Relaxed structures from a DFT study of a Si vacancy near the interface of HfO2/SiO2 on Si0.75Ge0.25(001) strained to Si

They can include metastable forms and reference structures, such as a clean host or a free molecule. Learned potentials proposed many of the starting structures, and made any amorphous part.

A periodic cell (Ge44H8Hf66O260Si199, charge -1, net moment 1 μB), relaxed in HSE06:
577
Lattice="10.8885 10.8885 0 -10.8885 10.8885 0 1.0626 -0.3853 38.1647" pbc="T T T"
O -2.58 8.137 0.142
O -8.043 13.639 0.082
O 2.835 13.657 0.091
O -2.559 19.014 0.133
Si -1.415 9.268 0.221
Si -6.847 14.743 0.237
Si 4.039 14.751 0.246
Si -1.407 20.158 0.216
Si 1.599 1.738 0.34
Si 1.996 7.063 0.303
Si -6.811 9.388 0.317
Si 4.065 9.39 0.284
Si 1.595 12.635 0.345
Si 2.004 17.951 0.316
Si -3.685 6.987 0.426
Si -3.677 17.874 0.412
Si -1.76 3.567 0.508
Si -3.396 12.683 0.514
Si 7.49 12.69 0.513
Si -1.754 14.447 0.509
Si 0.243 8.14 1.513
Si 0.251 19.031 1.52
Si 3.06 5.501 1.641
Ge 5.587 8.184 1.63
Ge -8.06 10.945 1.569
Ge 2.825 10.945 1.552
Si 8.509 10.936 1.643
Si -5.217 13.66 1.626
Si 5.669 13.669 1.631
Ge -5.292 8.188 1.673
Si -2.383 10.933 1.661
Ge -2.582 16.274 1.742
Si 3.051 16.385 1.67
Ge 0.062 2.753 1.764
Ge -2.583 5.391 1.755
Ge 0.061 13.641 1.784
Si 4.291 12.262 2.944
Ge 1.546 4.208 2.994
Si -1.069 6.786 2.973
Si -9.375 9.529 2.992
Si 1.514 9.526 2.972
Ge -3.865 9.621 3.019
Ge 7.014 9.616 2.97
Si -6.596 12.269 2.957
Ge 1.538 15.091 3.038
Si -1.077 17.673 2.964
Si -6.56 6.801 3.13
Si 4.332 6.805 3.103
Si -3.982 14.986 3.138
Si -1.125 1.291 3.177
Si -3.977 4.096 3.152
Si -1.128 12.179 3.194
Ge -2.494 19.043 4.341
Si -2.541 2.714 4.435
Si 0.212 5.506 4.443
Si -7.984 8.203 4.388
Ge -2.464 8.154 4.377
Si 2.897 8.198 4.359
Si 5.608 10.929 4.37
Si -5.281 10.952 4.408
Ge -7.957 13.644 4.366
Si -2.555 13.61 4.434
Ge 2.927 13.602 4.384
Si -5.243 5.471 4.534
Si 5.637 5.467 4.511
Si 0.258 10.838 4.481
Si -10.637 10.851 4.487
Si 0.171 16.395 4.467
Si 4.298 9.526 5.745
Si 6.972 12.248 5.748
Si 1.585 1.385 5.805
Si -1.146 4.097 5.78
Si 4.195 4.177 5.801
Si -3.844 6.828 5.838
Si 1.62 6.805 5.756
Si 6.999 6.858 5.811
Si -1.119 9.514 5.806
Si 9.726 9.518 5.769
Si -6.612 9.558 5.784
Si 1.583 12.225 5.838
Si -3.926 12.294 5.785
Si -1.199 14.989 5.815
Si 4.256 14.985 5.796
Si 1.552 17.745 5.765
Ge -2.535 10.897 7.134
Ge 8.33 10.87 7.141
Ge -5.32 13.674 7.143
Si 0.247 2.777 7.172
Si -2.469 5.469 7.18
Ge 0.239 8.115 7.167
Si 5.521 8.087 7.165
Si -5.233 8.2 7.169
Si -7.931 10.95 7.176
Si 2.986 10.875 7.175
Si 0.191 13.614 7.164
Ge 5.613 13.594 7.152
Si -2.549 16.394 7.184
Ge 2.895 16.365 7.162
Ge 0.164 19.043 7.179
Ge 3.147 5.746 7.275
Si -1.147 1.38 8.499
Ge -3.887 4.114 8.54
Si 1.64 4.214 8.477
Si -6.577 6.818 8.534
Si 6.931 9.471 8.512
Ge -9.333 9.581 8.543
Si -1.16 12.25 8.532
Si 1.528 14.987 8.546
Si -1.138 6.794 8.597
Ge 1.767 9.358 8.58
Si -3.881 9.542 8.561
Si 4.294 12.233 8.584
Si -6.605 12.292 8.588
Ge -4.111 15.217 8.576
Si -1.197 17.695 8.599
Si 2.932 2.842 9.887
Si 0.247 5.436 9.935
Si -5.264 5.467 9.932
Ge -7.933 8.178 9.943
Si -2.519 8.18 9.926
Si 8.317 8.193 9.935
Si 0.22 10.805 9.871
Si -5.208 10.93 9.922
Si 5.694 10.883 9.928
Si 11.019 10.908 9.906
Ge 8.367 13.578 9.944
Ge -2.623 13.668 9.912
Si 2.941 13.666 9.884
Si 0.189 16.339 9.937
Si 5.293 5.794 9.997
Ge 3.337 7.783 9.963
Si 1.547 1.42 11.105
Si 1.55 12.253 11.1
Si -1.169 4.114 11.259
Si -3.906 6.83 11.26
Si 1.611 6.768 11.333
Si 6.928 6.865 11.293
Si -1.174 9.536 11.329
Si 4.413 9.493 11.284
Si -6.521 9.564 11.271
Si 9.671 9.552 11.334
Si -1.212 15.004 11.258
Si 4.296 14.996 11.334
Si 1.549 17.695 11.311
Si 4.268 4.159 11.375
Si 7.001 12.216 11.382
Si -3.901 12.252 11.38
Ge 0.17 2.661 12.541
Ge 2.947 10.941 12.461
Ge -7.946 11.002 12.48
Ge 0.149 13.523 12.502
Ge -2.558 5.469 12.66
Ge -5.209 8.185 12.726
Si 0.229 8.168 12.65
Si -5.244 13.641 12.743
Si 5.649 13.61 12.733
Ge -2.592 16.362 12.659
Si 2.964 16.418 12.683
Si 0.187 19.07 12.657
Si 2.942 5.507 12.78
Ge 5.723 8.229 12.822
Si -2.55 10.866 12.763
Si 8.334 10.868 12.809
Si -9.259 9.593 13.847
Ge 1.54 14.951 13.844
Ge 1.533 4.048 13.935
Si 1.641 9.578 13.866
Si -1.147 6.842 14.04
Si -6.615 12.227 14.046
Si -1.131 12.199 14.043
Si 4.267 12.199 14.024
Si -1.179 17.741 14.044
Si 9.773 12.211 14.061
Si -3.921 14.998 14.142
Si 6.973 14.984 14.122
Si 4.236 6.922 14.203
Si 4.227 17.797 14.165
Ge -3.854 9.52 14.315
Ge 7.053 9.559 14.409
Si 2.631 2.472 15.246
Si -0.014 5.207 15.233
Si 2.62 13.377 15.192
Si -0.003 16.093 15.184
Si 0.543 0.163 15.29
Si -2.203 2.967 15.303
Si -7.638 8.773 15.318
Si 0.538 11.057 15.275
Si -2.197 13.855 15.292
Si -5.046 5.752 15.42
Si 3.259 8.778 15.352
Si -5.837 10.422 15.353
Si 5.041 10.445 15.398
Si 5.847 5.766 15.452
Si -2.636 7.824 15.599
Si 8.255 7.831 15.636
O 1.548 12.262 15.716
O 1.578 1.335 15.764
O -1.131 4.117 15.802
O -1.094 14.985 15.768
O -3.826 6.744 15.858
O 7.071 6.747 15.907
H 0.735 5.831 16.343
H 0.762 16.702 16.293
O 3.055 14.167 16.545
O 3.075 3.262 16.594
O -2.74 13.093 16.636
O 8.142 13.086 16.642
O 0.296 10.246 16.689
O 0.29 21.108 16.689
O 2.475 8.661 16.824
H -5.597 10.843 16.764
H 5.235 10.913 16.801
O 5.144 16.268 16.849
O 2.482 19.543 16.799
O 5.137 5.383 16.871
O -1.996 8.052 17.106
O -1.97 18.948 17.127
Si 1.266 9.365 17.663
Si 1.283 20.246 17.656
Si 2.59 3.376 18.126
Si -3.03 13.593 18.142
Si 7.859 13.591 18.148
Si 2.588 14.255 18.086
O -4.427 14.406 18.088
O 6.469 14.415 18.088
O 1.068 3.978 18.228
O -0.857 5.906 18.182
O 1.069 14.856 18.215
O -0.831 16.794 18.17
Si 5.314 4.636 18.277
Si -1.105 7.496 18.348
Si 5.313 15.526 18.26
O 0.323 8.25 18.358
Si -1.077 18.381 18.359
O 0.353 19.132 18.375
O -1.663 3.456 18.632
O -1.667 14.356 18.623
O 2.665 12.785 18.727
O 3.82 4.223 18.789
Si -0.389 4.477 18.8
O -8.923 10.268 18.81
O 1.937 10.263 18.833
O -8.22 12.803 18.781
O 3.82 15.095 18.755
Si -0.382 15.362 18.792
O -3.397 12.362 19.101
O 7.483 12.362 19.104
O -4.963 5.567 19.443
O 5.945 5.561 19.451
Si -8.838 11.632 19.678
Si 2.049 11.644 19.667
O -1.873 7.752 19.785
O -1.853 18.626 19.793
O 0.542 1.236 20.046
O 0.55 12.158 20.047
O -4.226 10.068 20.132
O 6.656 10.064 20.133
O -0.177 4.695 20.377
Si -3.358 11.427 20.401
Si 7.522 11.425 20.403
O -0.173 15.577 20.37
O -1.769 11.13 20.625
O 9.108 11.123 20.629
Si -4.522 5.181 20.953
O -7.985 11.444 21.032
O 2.914 11.469 21.016
Si -4.514 16.065 20.964
Si -0.512 1.013 21.22
O -3.081 4.528 21.241
Si -0.503 11.911 21.218
O -3.073 15.414 21.254
Si -1.7 7.978 21.382
Hf -4.899 8.787 21.448
Si -1.692 18.864 21.388
Hf 5.992 8.782 21.452
O -5.621 15.044 21.598
O 5.262 15.047 21.592
O 6.366 6.647 21.668
O -4.528 6.65 21.661
O 3.236 5.755 21.834
O -0.545 8.935 21.79
O -3.833 12.097 21.784
O 7.047 12.098 21.785
O 3.236 16.648 21.833
O -0.539 19.826 21.79
Hf -1.19 4.45 21.981
O 4.147 8.222 22.042
Hf -1.179 15.342 21.981
O -0.867 2.398 22.06
O -6.742 8.226 22.051
O -0.863 13.29 22.067
O -1.584 6.562 22.223
O -3.05 8.545 22.197
O 7.845 8.542 22.197
O -1.574 17.451 22.234
O 2.843 3.143 22.332
O 1.551 7.704 22.312
O 2.838 14.036 22.331
O 1.55 18.592 22.318
Si 3.876 4.365 22.355
Si 3.874 15.256 22.354
O 0.149 0.271 22.502
Si 3.01 7.185 22.533
O 0.162 11.162 22.494
Si 3.009 18.075 22.538
O -5.476 10.248 22.733
O 5.416 10.244 22.735
Hf -7.766 11.918 22.934
Hf 3.121 11.922 22.924
O 0.375 4.796 23.309
Hf 0.694 9.232 23.293
O 0.38 15.687 23.311
Hf 0.693 20.121 23.3
O 2.593 9.957 23.441
Hf -3.323 6.623 23.48
O -8.299 9.954 23.451
Hf -3.319 17.512 23.485
Hf -4.318 11.732 23.675
Hf 6.568 11.731 23.676
O -6.008 12.816 23.729
O 4.876 12.813 23.728
O 1.575 1.817 23.883
O 1.579 12.706 23.885
O 3.831 4.595 24.01
O -4.43 5 23.987
O 3.831 15.484 24.009
O -4.428 15.889 23.989
Hf -0.462 1.539 24.112
O -2.046 4.858 24.106
Hf -0.458 12.427 24.111
O -2.043 15.746 24.11
O 3.341 7.207 24.206
O -5.016 7.598 24.21
O 5.873 7.599 24.209
O -2.491 12.862 24.163
O 8.395 12.865 24.161
O 3.341 18.094 24.209
Hf 1.833 3.826 24.335
Hf -6.448 9.187 24.285
Hf 4.439 9.188 24.286
Hf 1.835 14.715 24.339
O 0.564 7.823 24.822
O 0.565 18.712 24.827
Hf -0.475 6.027 24.886
O -2.173 7.43 24.939
O -0.254 10.607 24.895
O 10.632 10.608 24.899
Hf -0.473 16.916 24.89
O -2.17 18.321 24.943
O -4.676 10.15 25.05
O 6.212 10.151 25.052
Hf 5.033 5.911 25.152
O -7.184 11.216 25.231
O 3.704 11.211 25.234
Hf -3.398 14.488 25.176
Hf 7.488 14.489 25.176
Hf 5.032 16.798 25.153
O 0.107 3.059 25.421
O 0.108 13.946 25.421
O 1.365 5.479 25.613
O 1.367 16.367 25.617
O -4.325 12.56 25.682
O 6.562 12.561 25.681
Hf -6.361 13.07 25.864
Hf 4.526 13.067 25.864
O 2.704 3.001 26.051
O 2.705 13.89 26.054
O -5.312 14.889 26.094
O 5.574 14.888 26.094
Hf 2.148 7.309 26.171
O -7.187 8.769 26.186
O 3.7 8.767 26.186
Hf 2.149 18.199 26.174
O -4.199 6.261 26.491
O 6.689 6.263 26.491
O 3.744 6.018 26.668
O -2.286 9.76 26.678
O 8.602 9.76 26.681
O 3.746 16.907 26.671
O -1.109 5.992 26.764
O -1.109 16.88 26.767
Hf -2.594 7.572 26.94
Hf 8.294 7.573 26.943
Hf -4.068 10.639 26.911
Hf 6.819 10.639 26.912
O 1.451 0.766 27.02
O 1.275 9.114 27.034
Hf -0.367 10.42 26.95
Hf 10.521 10.42 26.953
O 1.452 11.654 27.02
O 1.275 20.003 27.036
O -2.912 3.747 27.071
Hf -7.875 10.464 27.073
Hf 3.013 10.462 27.074
O -2.91 14.636 27.07
O -0.966 1.449 27.205
O -0.965 12.336 27.205
Hf 0.93 2.704 27.321
Hf 0.932 13.591 27.323
O -6.203 11.782 27.507
O 4.685 11.782 27.509
O -4.391 8.82 27.721
O 6.496 8.82 27.722
Hf -4.384 4.912 28.059
Hf -4.384 15.8 28.059
O 1.934 6.893 28.226
O -0.92 7.927 28.178
O 1.938 17.784 28.229
O -0.92 18.816 28.181
O -3.635 12.022 28.339
O 7.253 12.024 28.339
O -0.51 3.908 28.359
O -0.509 14.795 28.36
O 2.235 3.777 28.479
Hf -2.022 13.379 28.54
Hf 8.866 13.38 28.542
O 2.235 14.667 28.482
O -5.986 14.566 28.632
O 4.902 14.567 28.635
Hf 3.373 5.46 28.654
O -2.869 6.168 28.704
Hf 3.373 16.349 28.657
O -2.87 17.056 28.706
Hf -0.937 5.851 28.906
Hf -0.938 16.739 28.909
O -5.677 6.393 29.007
O 5.211 6.393 29.006
O -8.122 9.711 29.037
O 2.766 9.709 29.037
O -0.272 10.32 29.029
O 10.615 10.321 29.031
Hf 0.825 8.502 29.138
Hf 0.825 19.391 29.139
Hf -5.299 12.764 29.362
Hf 5.589 12.765 29.364
O 0.913 1.862 29.519
O 0.916 12.749 29.519
Hf -5.127 8.331 29.552
Hf 5.761 8.33 29.552
O -3.595 14.347 29.568
O 7.293 14.348 29.57
O -5.489 10.482 29.81
O 5.399 10.482 29.811
O -7.165 12.392 30.054
O 3.724 12.392 30.057
O 0.17 6.928 30.269
O 0.172 17.815 30.27
Hf 2.348 2.964 30.363
O -1.626 12.751 30.426
O 9.261 12.751 30.427
Hf 2.349 13.852 30.366
O 2.885 5.097 30.534
O -3.517 8.21 30.535
O 7.373 8.213 30.533
O 2.888 15.986 30.538
Hf -7.283 10.363 30.686
Hf 3.605 10.362 30.686
Hf -0.001 11.365 30.744
Hf 10.886 11.366 30.745
O -1.35 4.639 30.914
O -1.35 15.528 30.912
O 0.893 9.349 31.045
O 0.893 20.237 31.045
O -6.479 8.479 31.057
O 4.408 8.478 31.056
O -5.04 13.376 31.402
O 5.848 13.38 31.405
Hf -2.965 14.12 31.561
Hf 7.923 14.122 31.563
O 1.94 0.837 31.756
O 1.058 3.677 31.825
O 1.941 11.725 31.761
O 1.058 14.565 31.825
Si -0.311 4.485 32.131
Si -3.179 8.399 32.101
Si 7.711 8.401 32.1
Si -0.311 15.373 32.129
O 3.506 3.379 32.219
O -3.819 4.916 32.248
O 3.504 14.267 32.223
O -3.821 15.803 32.24
Hf 0.269 7.857 32.309
Hf 0.269 18.744 32.309
O 2.395 7.205 32.418
O -1.72 7.835 32.352
O -1.014 10.978 32.435
O 9.875 10.98 32.438
O 2.395 18.092 32.421
O -1.719 18.725 32.352
O -3.423 9.942 32.483
O 7.466 9.944 32.483
Hf 2.513 5.178 32.62
Hf 2.512 16.066 32.625
Si -6.064 13.478 32.672
Si 4.825 13.48 32.677
O 0.35 5.803 32.772
O -3.079 12.583 32.787
O 7.809 12.585 32.789
O 0.349 16.689 32.775
O -4.383 7.581 32.916
O 6.505 7.582 32.912
O -7.683 9.831 32.858
O 3.209 9.832 32.858
O -6.643 11.995 33.026
O 4.247 11.997 33.032
O 4.73 5.945 33.102
Hf -6.837 7.945 33.128
Hf 4.052 7.944 33.127
Si -2.481 11.127 33.089
Si 8.407 11.129 33.091
Si -8.152 11.354 33.148
O 4.729 16.835 33.103
O -1.121 3.578 33.239
Si 2.739 11.354 33.152
O -1.124 14.463 33.233
Si -4.512 5.933 33.257
Si 6.378 5.933 33.251
O -5.463 14.185 34.009
O 5.422 14.192 34.014
O 0.285 8.709 34.096
O 0.293 19.596 34.095
O 1.911 0.779 34.458
O 1.916 11.663 34.465
O 2.438 5.196 34.576
O 2.445 16.084 34.582
O -3.708 5.836 34.67
O -2.627 10.945 34.709
O 8.256 10.948 34.711
O -3.699 16.724 34.659
Si -0.91 3.422 34.902
Si -0.91 14.307 34.896
O 3.412 7.601 34.974
O 3.419 18.491 34.979
O 0.616 2.872 35.237
O 0.617 13.759 35.229
O -1.27 4.897 35.438
O -1.634 7.451 35.407
O -2.099 13.374 35.421
O 8.789 13.374 35.422
O -1.262 15.783 35.43
O -1.625 18.338 35.4
O 3.482 2.518 35.481
Si -0.141 8.128 35.533
O 3.48 13.409 35.486
Si -5.782 13.663 35.54
Si 5.103 13.671 35.545
Si -0.133 19.015 35.532
Si 1.951 1.942 35.599
Si -2.41 6.05 35.637
Si 2.436 6.442 35.603
Si 1.95 12.831 35.601
Si -2.402 16.937 35.626
Si 2.444 17.33 35.609
Si -3.086 12.113 35.726
Si 7.798 12.118 35.726
O -4.696 12.438 35.661
O 6.189 12.446 35.663
O 0.929 6.97 35.87
O 0.936 17.856 35.873
O -0.081 9.192 36.785
O -5.451 14.652 36.791
O 5.432 14.659 36.798
O -0.071 20.081 36.781
O 1.869 1.236 37.048
O 2.835 5.87 37.068
O -3.029 5.986 37.131
O 1.861 12.138 37.055
O 2.843 16.763 37.078
O -3.02 16.87 37.119
H 5.765 9.58 37.234
O -2.773 11.654 37.228
O 8.105 11.661 37.23
H -0.219 3.62 37.348
H -5.096 9.576 37.275
H -0.201 14.482 37.348
O -6.847 7.895 37.999
O 4.012 7.91 37.977
